Relaxed structures from a DFT study of these cases:
- a parallel bilayer of InSe in AbbA BccB stacking; under a vertical pressure of 1 GPa, sites lettered from the bottom, anions in capitals
- a parallel bilayer of InSe midway between AbbA BccB and AbbA CaaC stacking; under a vertical pressure of 1 GPa, sites lettered from the bottom, anions in capitals
- a parallel bilayer of InSe in AbbA AbbA stacking; under a vertical pressure of 1 GPa, sites lettered from the bottom, anions in capitals
- a parallel bilayer of InSe sliding from AbbA BccB to AbbA CaaC stacking; under a vertical pressure of 1 GPa, sites lettered from the bottom, anions in capitals
- a parallel bilayer of InSe with its upper layer shifted 1/6 of the cell's long diagonal from AbbA AbbA stacking; under a vertical pressure of 1 GPa, sites lettered from the bottom, anions in capitals
- a parallel bilayer of InSe with its upper layer shifted 5/12 of the cell's long diagonal from AbbA AbbA stacking; under a vertical pressure of 1 GPa, sites lettered from the bottom, anions in capitals

They can include metastable forms, forms that only their symmetry keeps from distorting, and reference structures, such as a clean host or a free molecule. Many lattices were held, and may come from another functional.

A free-standing sheet (4 In and 4 Se atoms), relaxed in r2SCAN+rVV10 under a vertical pressure of 1 GPa:
8
Lattice="3.4685 -2.0026 0 3.4685 2.0026 0 0 0 28" pbc="T T F"
Se 0 0 6.855
In 2.312 0 8.123
In 2.312 0 10.897
Se 0 0 12.17
Se 0 0 15.83
In 2.312 0 17.103
In 2.312 0 19.877
Se 0 0 21.145

A free-standing sheet (4 In and 4 Se atoms), relaxed in r2SCAN+rVV10 with the layers' lateral shift held under a vertical pressure of 1 GPa:
8
Lattice="3.4685 -2.0026 0 3.4685 2.0026 0 0 0 28" pbc="T T F"
Se 0.045 0 7.019
In 2.358 0 8.287
In 2.271 0 11.06
Se 6.888 0 12.332
Se 1.202 0 15.668
In 3.504 0 16.94
In 3.428 0 19.713
Se 1.116 0 20.981

A free-standing sheet (4 In and 4 Se atoms), relaxed in r2SCAN+rVV10 under a vertical pressure of 1 GPa:
8
Lattice="3.4685 -2.0026 0 3.4685 2.0026 0 0 0 28" pbc="T T F"
Se 0 0 7.215
In 2.312 0 8.484
In 2.312 0 11.257
Se 0 0 12.527
Se 2.312 0 15.474
In 4.625 0 16.743
In 4.625 0 19.516
Se 2.312 0 20.784

A free-standing sheet (4 In and 4 Se atoms), relaxed in r2SCAN+rVV10 with the layers' lateral shift held under a vertical pressure of 1 GPa:
8
Lattice="3.4685 -2.0026 0 3.4685 2.0026 0 0 0 28" pbc="T T F"
Se 6.916 0 7.183
In 2.29 0 8.451
In 2.334 0 11.223
Se 0.022 0 12.494
Se 2.873 0 15.507
In 5.192 0 16.777
In 5.217 0 19.549
Se 2.904 0 20.817

A free-standing sheet (4 In and 4 Se atoms), relaxed in r2SCAN+rVV10 with the layers' lateral shift held under a vertical pressure of 1 GPa:
8
Lattice="3.4685 -2.0026 0 3.4685 2.0026 0 0 0 28" pbc="T T F"
Se 6.932 0 7.151
In 2.307 0 8.419
In 2.319 0 11.192
Se 0.003 0 12.462
Se 3.472 0 15.538
In 5.788 0 16.808
In 5.776 0 19.581
Se 3.464 0 20.849

A free-standing sheet (4 In and 4 Se atoms), relaxed in rev-vdW-DF2 under a vertical pressure of 1 GPa:
8
Lattice="3.4942 -2.0174 0 3.4942 2.0174 0 0 0 29" pbc="T T F"
Se 0 0 7.345
In 2.329 0 8.63
In 2.329 0 11.418
Se 0 0 12.711
Se 0 0 16.289
In 2.329 0 17.582
In 2.329 0 20.37
Se 0 0 21.655

A free-standing sheet (4 In and 4 Se atoms), relaxed in rev-vdW-DF2 with the layers' lateral shift held under a vertical pressure of 1 GPa:
8
Lattice="3.4942 -2.0174 0 3.4942 2.0174 0 0 0 29" pbc="T T F"
Se 0.053 0 7.514
In 2.383 0 8.8
In 2.281 0 11.586
Se 6.93 0 12.879
Se 1.217 0 16.121
In 3.535 0 17.413
In 3.448 0 20.2
Se 1.118 0 21.486

A free-standing sheet (4 In and 4 Se atoms), relaxed in rev-vdW-DF2 under a vertical pressure of 1 GPa:
8
Lattice="3.4942 -2.0174 0 3.4942 2.0174 0 0 0 29" pbc="T T F"
Se 0 0 7.718
In 2.329 0 9.004
In 2.329 0 11.79
Se 0 0 13.082
Se 2.329 0 15.92
In 4.659 0 17.209
In 4.659 0 19.995
Se 2.329 0 21.281

A free-standing sheet (4 In and 4 Se atoms), relaxed in rev-vdW-DF2 with the layers' lateral shift held under a vertical pressure of 1 GPa:
8
Lattice="3.4942 -2.0174 0 3.4942 2.0174 0 0 0 29" pbc="T T F"
Se 6.963 0 7.682
In 2.303 0 8.968
In 2.355 0 11.755
Se 0.026 0 13.047
Se 2.893 0 15.954
In 5.23 0 17.245
In 5.257 0 20.032
Se 2.927 0 21.317

A free-standing sheet (4 In and 4 Se atoms), relaxed in rev-vdW-DF2 with the layers' lateral shift held under a vertical pressure of 1 GPa:
8
Lattice="3.4942 -2.0174 0 3.4942 2.0174 0 0 0 29" pbc="T T F"
Se 6.982 0 7.651
In 2.322 0 8.937
In 2.339 0 11.723
Se 0.005 0 13.015
Se 3.499 0 15.985
In 5.833 0 17.277
In 5.816 0 20.063
Se 3.487 0 21.349

A free-standing sheet (4 In and 4 Se atoms), relaxed in optB86b-vdW under a vertical pressure of 1 GPa:
8
Lattice="3.4831 -2.011 0 3.4831 2.011 0 0 0 29" pbc="T T F"
Se 0 0 7.342
In 2.322 0 8.634
In 2.322 0 11.416
Se 0 0 12.715
Se 0 0 16.285
In 2.322 0 17.584
In 2.322 0 20.366
Se 0 0 21.658

A free-standing sheet (4 In and 4 Se atoms), relaxed in optB86b-vdW with the layers' lateral shift held under a vertical pressure of 1 GPa:
8
Lattice="3.4831 -2.011 0 3.4831 2.011 0 0 0 29" pbc="T T F"
Se 0.055 0 7.511
In 2.378 0 8.803
In 2.271 0 11.583
Se 6.906 0 12.882
Se 1.216 0 16.118
In 3.526 0 17.416
In 3.434 0 20.197
Se 1.112 0 21.489

A free-standing sheet (4 In and 4 Se atoms), relaxed in optB86b-vdW under a vertical pressure of 1 GPa:
8
Lattice="3.4831 -2.011 0 3.4831 2.011 0 0 0 29" pbc="T T F"
Se 0 0 7.711
In 2.322 0 9.002
In 2.322 0 11.783
Se 0 0 13.081
Se 2.322 0 15.921
In 4.644 0 17.216
In 4.644 0 19.997
Se 2.322 0 21.288

A free-standing sheet (4 In and 4 Se atoms), relaxed in optB86b-vdW with the layers' lateral shift held under a vertical pressure of 1 GPa:
8
Lattice="3.4831 -2.011 0 3.4831 2.011 0 0 0 29" pbc="T T F"
Se 6.94 0 7.676
In 2.295 0 8.968
In 2.348 0 11.749
Se 0.027 0 13.046
Se 2.883 0 15.955
In 5.213 0 17.251
In 5.241 0 20.032
Se 2.918 0 21.324

A free-standing sheet (4 In and 4 Se atoms), relaxed in optB86b-vdW with the layers' lateral shift held under a vertical pressure of 1 GPa:
8
Lattice="3.4831 -2.011 0 3.4831 2.011 0 0 0 29" pbc="T T F"
Se 6.959 0 7.643
In 2.315 0 8.935
In 2.331 0 11.716
Se 0.005 0 13.013
Se 3.488 0 15.987
In 5.814 0 17.284
In 5.798 0 20.065
Se 3.476 0 21.357

A free-standing sheet (4 In and 4 Se atoms), relaxed in LDA under a vertical pressure of 1 GPa:
8
Lattice="3.422 -1.9757 0 3.422 1.9757 0 0 0 28" pbc="T T F"
Se 0 0 6.968
In 2.281 0 8.238
In 2.281 0 10.967
Se 0 0 12.246
Se 0 0 15.754
In 2.281 0 17.033
In 2.281 0 19.762
Se 0 0 21.032

A free-standing sheet (4 In and 4 Se atoms), relaxed in LDA with the layers' lateral shift held under a vertical pressure of 1 GPa:
8
Lattice="3.422 -1.9757 0 3.422 1.9757 0 0 0 28" pbc="T T F"
Se 0.044 0 7.141
In 2.326 0 8.411
In 2.241 0 11.138
Se 6.796 0 12.417
Se 1.183 0 15.583
In 3.455 0 16.861
In 3.384 0 19.589
Se 1.103 0 20.859

A free-standing sheet (4 In and 4 Se atoms), relaxed in LDA under a vertical pressure of 1 GPa:
8
Lattice="3.422 -1.9757 0 3.422 1.9757 0 0 0 28" pbc="T T F"
Se 0 0 7.362
In 2.281 0 8.632
In 2.281 0 11.36
Se 0 0 12.64
Se 2.281 0 15.362
In 4.563 0 16.639
In 4.563 0 19.367
Se 2.281 0 20.638

A free-standing sheet (4 In and 4 Se atoms), relaxed in LDA with the layers' lateral shift held under a vertical pressure of 1 GPa:
8
Lattice="3.422 -1.9757 0 3.422 1.9757 0 0 0 28" pbc="T T F"
Se 6.818 0 7.323
In 2.255 0 8.593
In 2.307 0 11.321
Se 0.026 0 12.601
Se 2.833 0 15.4
In 5.122 0 16.678
In 5.148 0 19.406
Se 2.866 0 20.677

A free-standing sheet (4 In and 4 Se atoms), relaxed in LDA with the layers' lateral shift held under a vertical pressure of 1 GPa:
8
Lattice="3.422 -1.9757 0 3.422 1.9757 0 0 0 28" pbc="T T F"
Se 6.836 0 7.291
In 2.273 0 8.561
In 2.291 0 11.289
Se 0.005 0 12.568
Se 3.427 0 15.432
In 5.713 0 16.711
In 5.695 0 19.439
Se 3.414 0 20.709

A free-standing sheet (4 In and 4 Se atoms), relaxed in r2SCAN+rVV10 with the layers' lateral shift held under a vertical pressure of 1 GPa:
8
Lattice="3.4685 -2.0026 0 3.4685 2.0026 0 0 0 28" pbc="T T F"
Se 3.464 1.961 7.102
In 2.307 -0.042 8.371
In 2.319 0.037 11.143
Se 3.472 -1.956 12.415
Se 3.472 0.455 15.585
In 5.787 0.463 16.857
In 5.776 0.542 19.629
Se 3.464 0.542 20.898
